Relaxed structures from a DFT study of O on As's site at the As core of the 90° Shockley partial in GaAs (F-43m)

They can include metastable forms and reference structures, such as a clean host or a free molecule. Learned potentials proposed many of the starting structures, and made any amorphous part.

The defect in the dipole's cell (As287Ga288O, charge +1), relaxed in r2SCAN:
576
Lattice="19.6274 -19.6999 0.0151 21.968 19.6999 -0.0305 0 0 16.0337" pbc="T T T"
As 10.973 -10.279 0.009
As 24.881 -10.228 0.003
Ga 20.276 -9.451 0.002
As 20.327 -6.99 0.008
As 27.215 -6.979 0.014
Ga 22.646 -6.154 0.01
Ga 29.521 -6.197 0.032
Ga 8.608 -6.133 0.005
As 8.52 -3.667 0.008
As 15.834 -3.701 0
As 22.773 -3.696 0.015
Ga 18.197 -2.884 0.009
Ga 25.094 -2.856 0.011
As 3.471 -0.417 0.042
As 18.527 -0.435 0.01
As 25.385 -0.405 0.008
Ga 20.855 0.42 0
As 21.132 2.869 0.008
As 28.085 2.872 0.027
As 14.346 3 0
Ga 16.64 3.748 0.004
Ga 23.463 3.708 0.013
As 30.559 6.122 0.033
As 16.708 6.182 0.008
As 23.577 6.163 0.004
Ga 32.91 6.925 -0.014
Ga 19.005 6.992 0
Ga 25.905 6.984 0.01
As 12.138 9.433 -0.011
As 19.028 9.438 -0.005
As 25.947 9.444 -0.006
Ga 14.438 10.222 0.018
Ga 21.329 10.259 -0.012
Ga 28.274 10.26 0
As 28.255 12.727 -0.019
As 29.584 -3.752 0.056
Ga 7.898 0.429 0.065
Ga 30.473 3.646 0.086
As 14.425 12.661 0.054
Ga 31.88 -3.009 0.183
Ga 13.902 0.615 0.252
As 32.309 -0.616 0.57
Ga 11.622 0.617 1.34
As 34.66 -0.626 1.558
Ga 12.185 -6.078 1.94
As 12.246 -3.586 1.859
Ga 39.259 0.418 1.902
As 10.959 2.938 1.905
Ga 34.124 3.469 1.917
As 21.967 19.266 1.938
As 16.953 -16.838 1.958
Ga 19.26 -15.998 1.98
As 19.153 -13.547 1.994
As 26.037 -13.497 1.988
Ga 14.449 -12.789 1.988
Ga 21.458 -12.718 1.999
As 14.461 -10.298 1.993
As 21.434 -10.264 2.004
As 28.307 -10.249 1.997
Ga 16.794 -9.459 2.005
Ga 30.619 -9.5 2.01
Ga 9.818 -9.411 2.018
Ga 23.737 -9.43 2.01
As 30.616 -7.078 2.02
As 16.844 -6.986 2.016
As 23.774 -6.98 2.014
As 9.835 -6.914 2.007
Ga 19.181 -6.167 2.015
Ga 26.081 -6.167 2.015
As 5.037 -3.672 2.008
As 19.311 -3.704 2.027
As 26.17 -3.713 2.019
Ga 35.096 -3.023 1.956
Ga 21.65 -2.866 2.02
Ga 28.471 -2.916 2.038
Ga 14.684 -2.834 1.986
As 28.711 -0.459 1.998
As 21.929 -0.413 2.027
Ga 4.638 0.431 2.042
Ga 17.492 0.417 2.034
Ga 24.264 0.437 2.009
As 4.229 2.875 1.986
As 17.709 2.868 2.012
As 24.599 2.881 2.024
Ga 20.018 3.698 2.015
Ga 26.962 3.697 2.044
Ga 6.48 3.768 1.959
Ga 13.207 3.827 1.981
As 34.089 6.002 1.951
As 13.264 6.245 2.007
As 20.126 6.151 2.006
As 27.064 6.16 2.021
Ga 8.696 7.023 1.953
Ga 15.575 6.987 2.01
Ga 22.436 6.984 2.009
Ga 29.414 6.955 2.043
As 15.585 9.421 2.017
As 22.477 9.441 1.996
As 29.456 9.439 2.009
Ga 17.877 10.245 1.997
Ga 24.79 10.271 1.997
As 17.845 12.694 1.981
As 24.771 12.731 1.982
Ga 20.136 13.512 1.978
Ga 27.088 13.564 1.987
As 20.044 15.962 1.964
Ga 22.312 16.811 1.957
Ga 32.903 -6.3 2.1
Ga 7.356 -2.809 2.051
As 15.185 -0.411 2.071
As 31.658 2.747 2.089
As 32.86 -3.877 2.201
As 7.029 -0.351 2.193
Ga 30.987 0.363 2.378
As 11.767 -0.373 3.672
Ga 35.724 0.394 3.743
Ga 11.183 -2.775 3.915
As 38.104 -0.446 3.857
As 35.403 2.829 3.928
Ga 37.738 3.677 3.936
Ga 9.847 3.816 3.937
Ga 18.866 16.805 3.941
As 20.419 -16.827 3.99
Ga 22.709 -15.99 4.002
As 15.665 -13.563 3.991
As 22.605 -13.542 4.006
Ga 17.986 -12.732 4
Ga 24.895 -12.715 4.007
As 10.986 -10.296 4.006
As 17.969 -10.272 4.006
As 24.862 -10.271 4.012
Ga 27.158 -9.471 4.007
Ga 13.306 -9.418 3.992
Ga 20.287 -9.447 4.011
As 20.333 -6.989 4.016
As 27.163 -7.04 4.019
As 13.332 -6.922 3.978
Ga 29.474 -6.327 4.022
Ga 22.647 -6.155 4.019
Ga 15.688 -6.131 4.019
Ga 8.682 -6.025 4.018
As 29.464 -3.914 4.019
As 36.245 -3.762 3.976
As 15.786 -3.659 4.036
As 22.768 -3.7 4.024
As 8.705 -3.509 4.022
Ga 3.803 -2.881 4
Ga 18.17 -2.864 4.031
Ga 25.083 -2.872 4.025
As 3.45 -0.426 3.996
As 25.336 -0.419 4.024
Ga 1.12 0.423 3.959
Ga 27.64 0.403 3.981
As 28.132 2.832 4.043
As 14.283 2.881 3.97
As 21.136 2.872 4.026
As 7.562 2.996 3.985
Ga 16.583 3.688 4.011
Ga 23.467 3.709 4.027
As 16.68 6.138 4.013
As 9.838 6.243 3.952
As 23.585 6.169 4.016
Ga 32.94 6.899 3.974
Ga 12.134 7.025 4.012
Ga 18.982 6.961 4.007
Ga 25.914 6.999 4.019
As 12.13 9.448 4.018
As 19.016 9.412 3.995
As 25.967 9.466 4.003
Ga 14.445 10.192 4.03
Ga 21.316 10.245 3.999
Ga 28.299 10.303 4.004
As 21.288 12.698 3.983
As 28.311 12.787 3.989
Ga 16.698 13.487 3.989
Ga 23.586 13.53 3.98
As 23.479 15.986 3.964
As 18.5 -0.415 4.089
Ga 14.066 0.415 4.066
Ga 20.852 0.421 4.061
Ga 30.563 3.595 4.107
As 30.587 6.085 4.053
As 14.436 12.616 4.058
Ga 31.682 -3.05 4.207
Ga 8.05 0.612 4.261
As 31.158 -0.647 4.706
Ga 10.314 0.61 5.341
As 28.894 -0.609 5.818
As 34.821 -0.484 5.804
Ga 39.258 0.415 5.888
As 10.935 2.931 5.916
As 20.028 15.977 5.948
As 21.985 19.278 5.931
As 16.943 -16.835 5.985
Ga 19.253 -16.003 5.999
As 19.15 -13.548 6.009
As 26.033 -13.497 6.025
Ga 14.505 -12.725 6.002
Ga 21.456 -12.724 6.014
As 14.487 -10.253 5.997
As 21.431 -10.268 6.019
As 28.307 -10.25 6.012
Ga 30.612 -9.473 6.039
Ga 9.827 -9.428 6.016
Ga 16.817 -9.438 6.011
Ga 23.732 -9.438 6.017
As 16.863 -6.975 6.012
As 23.766 -6.989 6.026
As 30.612 -7.046 6.048
As 9.839 -6.927 6.017
Ga 19.199 -6.159 6.022
Ga 26.073 -6.192 6.028
Ga 12.184 -6.08 6.003
As 5.011 -3.695 6
As 19.331 -3.7 6.026
As 26.147 -3.746 6.036
As 12.237 -3.583 6.003
Ga 28.45 -3.013 6.012
Ga 21.672 -2.865 6.038
Ga 35.099 -2.946 5.967
Ga 7.322 -2.828 6.005
Ga 4.468 0.432 6.031
As 4.215 2.885 5.999
As 17.687 2.864 6.024
As 24.614 2.883 6.031
Ga 13.226 3.73 5.98
Ga 20.005 3.692 6.024
Ga 26.974 3.696 6.022
Ga 34.231 3.664 5.997
Ga 6.481 3.767 6.014
As 34.154 6.128 5.985
As 13.25 6.174 6.003
As 20.115 6.151 6.018
As 27.074 6.159 6.02
Ga 8.698 7.015 5.973
Ga 15.556 6.957 6.018
Ga 22.428 6.979 6.015
Ga 29.42 6.967 6.031
As 15.582 9.391 6.027
As 22.47 9.436 6.005
As 29.458 9.445 6.007
Ga 17.876 10.218 5.998
Ga 24.783 10.263 6.002
As 17.854 12.66 5.977
As 24.758 12.723 5.988
Ga 20.131 13.522 5.979
Ga 27.074 13.547 5.984
Ga 22.304 16.82 5.96
Ga 32.915 -6.299 6.069
As 32.892 -3.872 6.123
Ga 14.649 -2.804 6.064
As 6.768 -0.409 6.091
As 21.993 -0.417 6.052
Ga 17.335 0.419 6.092
Ga 24.327 0.436 6.059
As 31.903 2.809 6.112
As 14.936 -0.349 6.207
Ga 32.596 0.425 6.344
As 10.193 -0.398 7.666
Ga 35.963 0.378 7.792
As 36.273 -3.817 7.934
Ga 10.836 -2.798 7.913
As 38.253 -0.453 7.922
Ga 9.863 3.787 7.933
As 20.407 -16.83 8.014
Ga 22.7 -15.992 8.02
As 15.671 -13.554 8.014
As 22.61 -13.537 8.021
Ga 17.989 -12.723 8.019
Ga 24.893 -12.671 8.019
As 10.989 -10.284 8.029
As 17.971 -10.261 8.022
As 24.879 -10.229 8.024
Ga 13.319 -9.442 8.01
Ga 20.291 -9.436 8.025
Ga 27.183 -9.421 8.018
As 13.363 -6.961 7.989
As 20.341 -6.976 8.032
As 27.216 -6.976 8.033
Ga 15.713 -6.157 8.021
Ga 8.609 -6.135 8.019
Ga 22.662 -6.146 8.037
As 8.518 -3.668 8.023
As 15.841 -3.695 8.024
As 22.799 -3.685 8.045
Ga 3.817 -2.868 8.013
Ga 18.205 -2.878 8.037
As 18.542 -0.43 8.041
As 25.568 -0.415 7.996
Ga 1.082 0.415 8.02
Ga 20.878 0.42 8.044
Ga 27.988 0.417 8.014
As 35.43 2.8 7.991
As 7.616 2.895 7.995
As 21.137 2.871 8.028
As 28.188 2.864 8.002
As 14.345 3 8.019
Ga 23.469 3.706 8.029
Ga 37.738 3.685 7.987
Ga 16.635 3.754 8.024
As 30.599 6.106 8.025
As 9.832 6.218 7.973
As 16.704 6.187 8.028
As 23.579 6.162 8.02
Ga 32.948 6.916 8.008
Ga 12.131 6.998 8.005
Ga 18.998 6.999 8.021
Ga 25.908 6.978 8.019
As 12.13 9.429 8.02
As 19.021 9.446 8.017
As 25.949 9.44 8.007
Ga 14.44 10.192 8.03
Ga 21.321 10.266 8.005
Ga 28.275 10.262 8.009
As 14.43 12.619 8.05
As 21.288 12.719 7.992
As 28.255 12.728 7.994
Ga 16.711 13.45 7.977
Ga 23.588 13.546 7.99
As 23.483 16.002 7.973
Ga 18.881 16.787 7.954
Ga 29.522 -6.183 8.051
As 29.586 -3.729 8.052
Ga 25.131 -2.854 8.052
As 3.446 -0.415 8.071
Ga 7.895 0.426 8.074
Ga 30.589 3.624 8.068
Ga 31.908 -3.032 8.179
Ga 13.897 0.615 8.272
As 32.517 -0.655 8.57
Ga 11.622 0.62 9.347
As 34.772 -0.644 9.663
As 12.244 -3.583 9.876
Ga 35.166 -3.047 9.939
As 10.958 2.938 9.92
As 16.94 -16.861 10.02
Ga 19.245 -16.006 10.025
As 19.15 -13.552 10.023
As 26.04 -13.49 10.009
Ga 14.456 -12.785 10.025
Ga 21.457 -12.716 10.025
As 14.467 -10.293 10.021
As 21.443 -10.259 10.027
As 28.31 -10.234 10.02
Ga 16.799 -9.455 10.029
Ga 30.615 -9.468 10.037
Ga 9.822 -9.412 10.031
Ga 23.748 -9.418 10.034
As 16.852 -6.981 10.038
As 23.8 -6.965 10.039
As 9.837 -6.915 10.021
Ga 19.191 -6.161 10.038
Ga 12.185 -6.075 9.959
Ga 26.111 -6.14 10.042
As 5.033 -3.673 10.023
As 19.331 -3.698 10.049
Ga 21.678 -2.857 10.047
Ga 14.682 -2.832 10.004
As 22.023 -0.41 10.039
Ga 24.409 0.422 10.022
Ga 39.192 0.378 10.022
As 4.231 2.878 10.004
As 17.709 2.874 10.028
As 24.632 2.876 10.022
Ga 34.125 3.482 10.036
Ga 20.017 3.705 10.03
Ga 26.996 3.676 10.023
Ga 6.482 3.772 9.973
Ga 13.205 3.828 9.998
As 34.104 6.011 10.009
As 27.08 6.146 10.015
As 13.264 6.246 10.028
As 20.124 6.158 10.023
Ga 8.697 7.034 9.973
Ga 15.574 6.991 10.034
Ga 22.435 6.988 10.021
Ga 29.425 6.956 10.029
As 15.582 9.425 10.043
As 22.475 9.445 10.01
As 29.459 9.439 10.01
Ga 17.872 10.255 10.024
Ga 24.789 10.271 10.008
As 17.835 12.704 10.016
As 24.768 12.732 9.995
Ga 20.125 13.525 9.996
Ga 27.086 13.563 10.001
As 20.022 15.972 9.973
Ga 22.294 16.815 9.975
As 21.932 19.265 9.988
As 30.618 -7.037 10.052
Ga 32.928 -6.33 10.091
As 26.239 -3.684 10.056
Ga 28.559 -2.877 10.08
Ga 7.353 -2.811 10.065
As 15.181 -0.409 10.088
As 28.96 -0.435 10.098
Ga 4.634 0.433 10.059
Ga 17.487 0.423 10.053
As 31.683 2.799 10.117
As 32.94 -3.924 10.161
As 7.027 -0.352 10.205
Ga 31.288 0.381 10.386
As 11.755 -0.37 11.686
Ga 11.177 -2.775 11.931
As 37.914 -0.466 11.932
As 20.435 -16.831 12.014
Ga 22.72 -15.98 12.021
As 15.618 -13.647 12.023
As 22.619 -13.529 12.026
Ga 17.947 -12.775 12.024
Ga 24.911 -12.689 12.027
As 10.981 -10.285 12.029
As 17.955 -10.302 12.027
As 24.893 -10.237 12.033
Ga 20.278 -9.459 12.03
Ga 13.303 -9.418 12.014
Ga 27.193 -9.409 12.03
As 20.341 -6.994 12.035
As 27.234 -6.962 12.045
As 13.331 -6.921 11.997
Ga 15.687 -6.131 12.037
Ga 22.66 -6.148 12.04
Ga 8.68 -6.028 12.031
As 22.807 -3.69 12.046
As 36.263 -3.721 12.016
As 8.702 -3.513 12.034
Ga 3.798 -2.884 12.016
Ga 18.17 -2.862 12.042
As 3.455 -0.428 12.017
Ga 1.121 0.415 11.986
Ga 20.871 0.421 12.046
As 14.285 2.883 11.985
As 21.145 2.872 12.029
As 7.57 2.999 11.999
Ga 37.656 3.56 11.999
Ga 16.584 3.693 12.028
Ga 23.48 3.706 12.026
Ga 9.853 3.823 11.951
As 16.681 6.144 12.034
As 23.59 6.166 12.02
As 9.844 6.251 11.969
Ga 32.928 6.917 12.001
Ga 12.136 7.038 12.029
Ga 18.983 6.967 12.026
Ga 25.92 6.991 12.017
As 19.015 9.418 12.018
As 12.135 9.465 12.034
As 25.969 9.46 12.009
Ga 21.316 10.249 12.013
Ga 28.3 10.296 12.011
As 21.284 12.701 11.997
As 28.31 12.782 11.999
Ga 16.689 13.523 12.028
Ga 23.584 13.529 11.996
As 23.473 15.982 11.978
Ga 18.888 16.853 11.965
Ga 29.543 -6.167 12.061
As 15.786 -3.658 12.05
As 29.643 -3.716 12.081
Ga 25.136 -2.851 12.058
As 18.512 -0.414 12.09
As 25.483 -0.405 12.064
Ga 14.06 0.418 12.081
Ga 27.844 0.428 12.096
As 35.283 2.629 12.067
As 28.122 2.874 12.06
Ga 30.504 3.659 12.106
As 30.572 6.129 12.055
Ga 14.448 10.213 12.058
As 14.436 12.64 12.087
Ga 31.946 -2.918 12.157
Ga 35.048 0.1 12.216
As 32.489 -0.516 12.334
Ga 8.051 0.615 12.266
Ga 10.324 0.616 13.371
Ga 39.226 0.348 13.852
As 10.939 2.937 13.932
As 21.979 19.266 13.95
As 16.955 -16.889 14.001
Ga 19.252 -16.013 14.011
As 19.145 -13.56 14.025
As 26.049 -13.482 14.04
Ga 14.45 -12.781 14.018
Ga 21.453 -12.721 14.029
As 14.464 -10.294 14.012
As 21.438 -10.263 14.034
As 28.333 -10.219 14.028
Ga 16.795 -9.464 14.025
Ga 9.818 -9.416 14.033
Ga 23.744 -9.418 14.032
Ga 30.636 -9.42 14.049
As 16.853 -6.994 14.025
As 23.795 -6.964 14.042
As 9.835 -6.92 14.033
Ga 19.188 -6.17 14.033
Ga 12.18 -6.077 14.019
Ga 26.108 -6.137 14.046
As 5.014 -3.699 14.013
As 19.324 -3.709 14.034
As 12.235 -3.581 14.016
Ga 21.664 -2.87 14.038
Ga 7.326 -2.835 14.02
Ga 35.229 -2.741 14.028
O 35.302 -0.788 14.003
As 21.98 -0.42 14.041
Ga 4.489 0.439 14.038
Ga 24.307 0.437 14.031
As 4.233 2.892 14.011
As 17.692 2.863 14.035
As 24.6 2.885 14.041
Ga 34.082 3.579 14.013
Ga 13.231 3.734 13.995
Ga 20.013 3.69 14.031
Ga 26.95 3.717 14.049
Ga 6.497 3.778 14.03
As 20.122 6.148 14.029
As 34.082 6.068 14.013
As 13.255 6.178 14.015
As 27.061 6.174 14.035
Ga 8.713 7.039 13.988
Ga 15.558 6.967 14.039
Ga 22.436 6.976 14.025
As 22.474 9.433 14.017
As 29.451 9.452 14.026
Ga 17.875 10.229 14.021
Ga 24.789 10.257 14.014
As 17.851 12.674 14.004
As 24.762 12.717 14
Ga 20.134 13.52 13.999
Ga 27.078 13.541 13.999
As 20.031 15.967 13.967
Ga 22.305 16.813 13.98
As 30.663 -6.978 14.065
Ga 32.968 -6.187 14.102
As 26.239 -3.681 14.062
Ga 28.559 -2.86 14.079
Ga 14.647 -2.804 14.076
As 6.789 -0.412 14.107
As 28.987 -0.425 14.126
Ga 17.336 0.42 14.093
As 31.672 2.816 14.139
Ga 29.406 6.976 14.051
As 15.581 9.406 14.053
As 33.001 -3.731 14.174
As 14.934 -0.348 14.216
Ga 31.412 0.365 14.32
Ga 35.859 0.14 15.608
As 10.194 -0.4 15.694
Ga 10.839 -2.801 15.931
As 38.224 -0.48 15.91
As 35.373 2.639 15.897
As 20.426 -16.833 16.015
Ga 22.713 -15.991 16.03
As 15.637 -13.61 16.017
As 22.615 -13.537 16.031
Ga 17.96 -12.754 16.027
Ga 24.896 -12.669 16.031
As 17.954 -10.286 16.032
Ga 13.307 -9.449 16.019
Ga 27.185 -9.422 16.031
As 13.357 -6.967 16.001
Ga 15.706 -6.163 16.032
As 36.279 -3.769 15.998
Ga 3.827 -2.872 16.027
Ga 1.112 0.413 16.008
Ga 27.718 0.434 16.013
As 7.621 2.897 16.014
Ga 37.681 3.613 15.953
Ga 9.867 3.79 15.95
As 9.838 6.222 15.985
Ga 12.137 7.002 16.015
As 21.296 12.712 16.006
Ga 16.705 13.483 15.996
Ga 23.597 13.539 16.006
As 23.493 15.995 15.988
Ga 18.91 16.777 15.989
